Ag2PbGeO4 (P-6m2)

Ag2PbGeO4 was modelled from Na2PbSnO4 (P-6m2; itself a randomly generated crystal) by replacing Na by Ag, then replacing Sn by Ge.

r2SCAN: meta-GGA DFT (VASP), gave the structure
HSE06@PBE: hybrid DFT (GPAW), at the r2SCAN geometry
PBEsol: plane-wave DFT (VASP), relaxed for itself
PET-OMat-S: machine-learned potential, relaxed for itself

Computing times, on virtual CPUs of a shared Intel Xeon server
Method | k-points | One run
r2SCAN (VASP) | 10×10×4 | not given
PBEsol (VASP) | 10×10×4 | not given
HSE06@PBE (GPAW) | 6×6×2 | 6.4 min on 4 CPUs
PET-OMat-S | n/a | under 1 s on 1 CPU
One run is the wall time to compute the 8-atom cell from scratch, at fixed geometry with those k-points, plus any analysis of its bands, orbitals and charges, which differs between methods.

A machine-learned potential finds that this structure, once disturbed, distorts and gains at least 228 meV per atom. Spin-orbit coupling is left out of the properties listed below, though the crystal holds Pb.

The crystal is hexagonal, P-6m2 (No. 187), with a = 3.911 Å, c = 9.613 Å. Its sites are O 1a (0, 0, 0), 2i (2/3, 1/3, 0.180), 1b (0, 0, 1/2); Ag 2g (0, 0, 0.257); Ge 1e (2/3, 1/3, 0); Pb 1f (2/3, 1/3, 1/2). Ag has 5 O at 2.33 to 2.47 Å; Ge has 5 O at 1.73 to 2.26 Å; Pb has 3 O at 2.26 Å.

Property | Method and value
Band gap (eV) | r2SCAN gives 0.61, HSE06@PBE gives 1.26, PBEsol gives 0.19
Formation energy (eV/atom) | r2SCAN gives −0.689, PBEsol gives −0.628
Volume per atom (Å³) | r2SCAN gives 15.91, PBEsol gives 15.63, PET-OMat-S gives 16.63
Harmonic-mean electron mass (m_e) | r2SCAN gives 0.537
Harmonic-mean hole mass (m_e) | r2SCAN gives 1.18

In r2SCAN the gap is indirect; the valence edge is mainly O p and Ag d.

At 0 K, PET-OMat-S finds it unstable, with imaginary vibration at the zone centre (down to 154i cm⁻¹).